Relaxed surfaces of CsMgGaTe3 (Cmcm)

Miller indices refer to the conventional cell with roughly a = 4.2 Å, b = 16.9 Å, c = 11.1 Å. A slab's termination, or an adsorbate's site, needn't be the most stable one. Unless it was free, the lattice is the bulk crystal's, which may come from another functional.

A (010) slab (6 Cs, 6 Ga, 6 Mg and 18 Te atoms), relaxed in r2SCAN+rVV10 with the first 14 atoms held:
36
Lattice="4.1747 0 0 0 11.3288 0 0 0 41.2252" pbc="T T F"
Cs 2.087 8.497 16.432
Cs 0 2.832 16.551
Te 0 6.249 18.649
Te 0 10.744 18.649
Te 2.087 2.832 19.656
Ga 0 8.497 19.897
Mg 2.087 0 20.613
Mg 2.087 5.664 20.613
Ga 0 2.832 21.329
Te 2.087 8.497 21.569
Te 0 0.585 22.576
Te 0 5.08 22.576
Cs 0 8.497 24.674
Cs 2.087 2.832 24.793
Cs 0 8.497 8.219
Te 2.087 6.252 10.252
Te 2.087 10.741 10.252
Te 0 2.832 11.179
Ga 2.087 8.497 11.538
Mg 0 0.05 12.264
Mg 0 5.615 12.264
Ga 2.087 2.832 12.875
Te 0 8.497 13.213
Te 2.087 0.612 14.22
Te 2.087 5.052 14.22
Te 2.087 6.277 27.005
Te 2.087 10.716 27.005
Te 0 2.832 28.013
Ga 2.087 8.497 28.35
Mg 0 5.714 28.962
Mg 0 11.279 28.962
Ga 2.087 2.832 29.687
Te 0 8.497 30.047
Te 2.087 0.587 30.974
Te 2.087 5.077 30.974
Cs 0 2.832 33.007
